Relaxed structures: GaGeTe on MgAl2Se4

In the stack, the two sheets are strained by up to about 3% to share a cell.

The stack (Al14Ga14Ge14Mg7Se28Te14), relaxed in r2SCAN+rVV10:
91
Lattice="10.4791 0 0 -5.2396 9.0752 0 0 0 35.644" pbc="T T F"
Se 0 0 7.049
Se 6.738 1.295 7.049
Se 2.993 2.592 7.049
Se -0.748 3.889 7.047
Se 5.988 5.187 7.049
Se 2.245 6.482 7.048
Se -1.497 7.778 7.048
Al 4.492 0.863 8.069
Al 0.746 2.161 8.068
Al 7.486 3.459 8.069
Al 3.74 4.754 8.069
Al 0 6.05 8.076
Al -3.741 7.348 8.067
Al 2.994 8.641 8.068
Se 4.486 0.878 10.363
Se 0.741 2.16 10.362
Se 7.476 3.446 10.362
Se 3.757 4.752 10.363
Se 0 6.05 10.37
Se -3.74 7.353 10.362
Se 2.999 8.635 10.362
Mg 0 0 11.788
Mg 6.74 1.268 11.789
Mg 2.969 2.605 11.789
Mg -0.771 3.875 11.787
Mg 6.01 5.199 11.789
Mg 2.272 6.471 11.788
Mg -1.501 7.808 11.788
Se 2.24 0.442 13.216
Se 8.977 1.718 13.214
Se 5.242 3.026 13.205
Se 1.485 4.324 13.208
Se -2.237 5.627 13.211
Se 4.501 6.915 13.216
Se 0.75 8.2 13.209
Al 2.244 0.434 15.51
Al 8.98 1.722 15.509
Al 5.242 3.026 15.5
Al 1.503 4.321 15.501
Al -2.25 5.615 15.504
Al 4.497 6.916 15.51
Al 0.744 8.217 15.503
Se 0.002 0.001 16.538
Se 6.734 1.297 16.536
Se 3.001 2.597 16.529
Se -0.743 3.882 16.513
Se 5.987 5.185 16.536
Se 2.242 6.491 16.513
Se -1.505 7.774 16.525
Te 8.545 0.602 20.407
Te 1.799 1.892 20.415
Te 5.551 3.196 20.406
Te -1.189 4.499 20.429
Te 2.558 5.781 20.431
Te 6.298 7.089 20.407
Te -0.432 8.385 20.417
Ga 0.303 0.166 21.721
Ga 4.053 1.472 21.716
Ga 7.795 2.762 21.719
Ga 1.06 4.051 21.726
Ga 4.809 5.355 21.719
Ga -1.939 6.66 21.72
Ga 1.809 7.954 21.72
Ge 0.31 0.17 24.142
Ge 4.052 1.468 24.139
Ge 7.794 2.761 24.142
Ge 1.057 4.059 24.144
Ge 4.803 5.355 24.142
Ge -1.937 6.654 24.14
Ge 1.809 7.949 24.141
Ge 6.297 1.034 24.975
Ge -0.439 2.33 24.977
Ge 3.304 3.628 24.976
Ge 7.048 4.923 24.975
Ge 0.31 6.221 24.973
Ge 4.054 7.516 24.977
Ge -2.684 8.813 24.974
Ga 6.299 1.03 27.394
Ga -0.439 2.33 27.395
Ga 3.307 3.626 27.395
Ga 7.046 4.926 27.394
Ga 0.306 6.22 27.393
Ga 4.051 7.514 27.395
Ga -2.682 8.817 27.393
Te 8.544 0.6 28.697
Te 1.807 1.9 28.697
Te 5.552 3.194 28.696
Te -1.188 4.491 28.697
Te 2.553 5.787 28.695
Te 6.299 7.087 28.695
Te -0.439 8.38 28.698
